Relaxed structures from a DFT study of a free-standing (-101) film of 8 cation layers cut from monoclinic (P21/c) Hf0.5Zr0.5O2; Hf and Zr in alternate planes, with 3 × (O replaced by 2 F) on each face per 35 Å² cell

They can include metastable forms, forms that only their symmetry keeps from distorting, and reference structures, such as a clean host or a free molecule. Many lattices were held, and may come from another functional. Learned potentials proposed many of the starting structures, and made any amorphous part.

A film (12 F, 8 Hf, 26 O and 8 Zr atoms), relaxed in r2SCAN+rVV10:
54
Lattice="5.2088 0 0 0 6.7262 0 0 0 32.8" pbc="T T F"
F 1.904 0.674 7.019
F 4.378 1.087 8.217
Hf 1.02 0.985 8.649
F 0.769 3.081 8.568
F 3.653 5.816 9.517
O 0.983 5.873 9.489
F 3.209 3.373 9.553
Zr 5.016 4.292 9.921
O 2.044 1.267 10.398
F 4.814 2.255 10.923
Zr 2.375 6.065 11.205
O 1.366 4.095 11.368
Hf 2.864 2.584 11.693
O 3.917 4.568 11.707
O 3.402 0.63 12.432
O 0.824 6.268 12.508
Hf 0.257 4.321 13.232
O 1.347 2.366 13.27
O 4.013 2.818 13.583
Zr 5.033 0.858 13.693
O 4.449 5.618 14.429
O 1.849 4.559 14.479
Zr 2.45 2.588 15.148
O 1.399 0.614 15.275
O 3.912 1.079 15.56
Hf 2.863 5.847 15.701
O 0.828 2.804 16.407
O 3.434 3.893 16.394
Hf 0.259 0.85 17.101
O 1.308 5.619 17.243
O 4.003 6.083 17.527
Zr 5.055 4.109 17.655
O 4.455 2.138 18.324
O 1.844 1.081 18.375
Zr 2.43 5.841 19.109
O 1.409 3.88 19.22
O 3.951 4.332 19.533
Hf 2.862 2.377 19.571
O 3.431 0.429 20.293
O 0.799 6.068 20.37
O 1.315 2.13 21.096
Hf 0.261 4.113 21.108
O 3.971 2.603 21.435
Zr 4.981 0.633 21.597
F 2.211 4.444 21.882
O 4.65 5.431 22.404
Zr 2.413 2.406 22.882
F 0.605 3.325 23.25
O 3.589 0.824 23.313
F 1.05 0.882 23.286
F 3.375 3.617 24.235
Hf 3.629 5.713 24.154
F 1.778 5.614 24.589
F 4.518 6.021 25.781

A film (12 F, 8 Hf, 26 O and 8 Zr atoms), relaxed in r2SCAN+rVV10:
54
Lattice="5.2088 0 0 0 6.7262 0 0 0 32.5" pbc="T T F"
F 5.129 0.261 6.981
F 2.691 1.101 7.179
Hf 1.182 0.891 8.257
F 0.49 2.865 8.263
O 1.198 5.77 9.142
F 3.175 3.53 9.22
F 3.908 6.07 9.361
Zr 5.045 4.313 9.622
O 1.995 1.273 10.133
F 4.744 2.28 10.608
Zr 2.39 6.059 10.925
O 1.343 4.086 11.091
Hf 2.839 2.583 11.414
O 3.913 4.567 11.404
O 3.394 0.642 12.159
O 0.819 6.27 12.214
Hf 0.24 4.325 12.95
O 1.328 2.368 12.993
O 3.996 2.828 13.302
Zr 5.022 0.861 13.408
O 4.433 5.624 14.14
O 1.833 4.564 14.197
Zr 2.438 2.593 14.867
O 1.387 0.618 14.996
O 3.901 1.083 15.278
Hf 2.85 5.852 15.421
O 0.819 2.809 16.132
O 3.424 3.899 16.111
Hf 0.246 0.855 16.822
O 1.295 5.624 16.965
O 3.99 6.088 17.248
Zr 5.041 4.113 17.377
O 4.438 2.143 18.044
O 1.829 1.085 18.1
Zr 2.416 5.846 18.832
O 1.395 3.885 18.943
Hf 2.848 2.382 19.294
O 3.938 4.338 19.255
O 3.416 0.434 20.018
O 0.785 6.073 20.094
O 1.301 2.136 20.82
Hf 0.247 4.121 20.834
O 3.958 2.609 21.157
Zr 4.968 0.639 21.322
F 2.198 4.449 21.602
O 4.637 5.439 22.131
Zr 2.402 2.413 22.605
O 3.58 0.835 23.044
F 1.039 0.889 23.01
F 0.592 3.332 22.969
Hf 3.618 5.723 23.884
F 3.364 3.628 23.953
F 1.766 5.622 24.313
F 4.499 6.024 25.519

A film (12 F, 8 Hf, 26 O and 8 Zr atoms), relaxed in r2SCAN+rVV10:
54
Lattice="5.2088 0 0 0 6.7262 0 0 0 32.5" pbc="T T F"
F 1.871 0.71 6.984
F 4.344 1.114 8.18
F 0.732 3.108 8.544
Hf 0.985 1.013 8.616
F 3.17 3.402 9.528
F 3.616 5.844 9.483
O 0.948 5.902 9.459
Zr 4.979 4.322 9.894
O 2.005 1.297 10.367
F 4.779 2.289 10.892
Zr 2.339 6.096 11.175
O 1.327 4.125 11.344
Hf 2.828 2.614 11.663
O 3.879 4.601 11.676
O 3.372 0.664 12.394
O 0.798 6.299 12.489
O 1.313 2.392 13.249
Hf 0.218 4.352 13.205
O 3.976 2.849 13.551
Zr 4.992 0.886 13.67
O 4.386 5.656 14.377
O 1.779 4.583 14.485
Zr 2.412 2.612 15.12
O 1.356 0.635 15.27
O 3.879 1.111 15.536
Hf 2.831 5.877 15.684
O 3.445 3.928 16.318
O 0.85 2.815 16.444
Hf 0.231 0.873 17.103
O 1.288 5.631 17.263
O 3.969 6.111 17.495
Zr 4.998 4.13 17.626
O 4.369 2.178 18.259
O 1.743 1.072 18.474
Zr 2.398 5.876 19.133
O 1.376 3.871 19.252
O 3.909 4.355 19.488
Hf 2.862 2.37 19.625
O 3.576 0.442 20.201
O 0.912 6.011 20.586
Hf 0.284 4.008 21.029
O 1.322 2.086 21.148
O 3.942 2.653 21.427
Zr 4.973 0.723 21.671
F 4.191 5.279 22.113
O 1.624 4.265 22.565
O 3.365 0.64 23.026
Zr 2.352 2.403 23.246
F 0.85 6.555 23.325
F 0.299 2.142 23.363
Hf 2.631 5.628 23.67
F 3.611 3.871 24.09
F 2.178 1.955 25.078
F 2.311 5.722 25.516
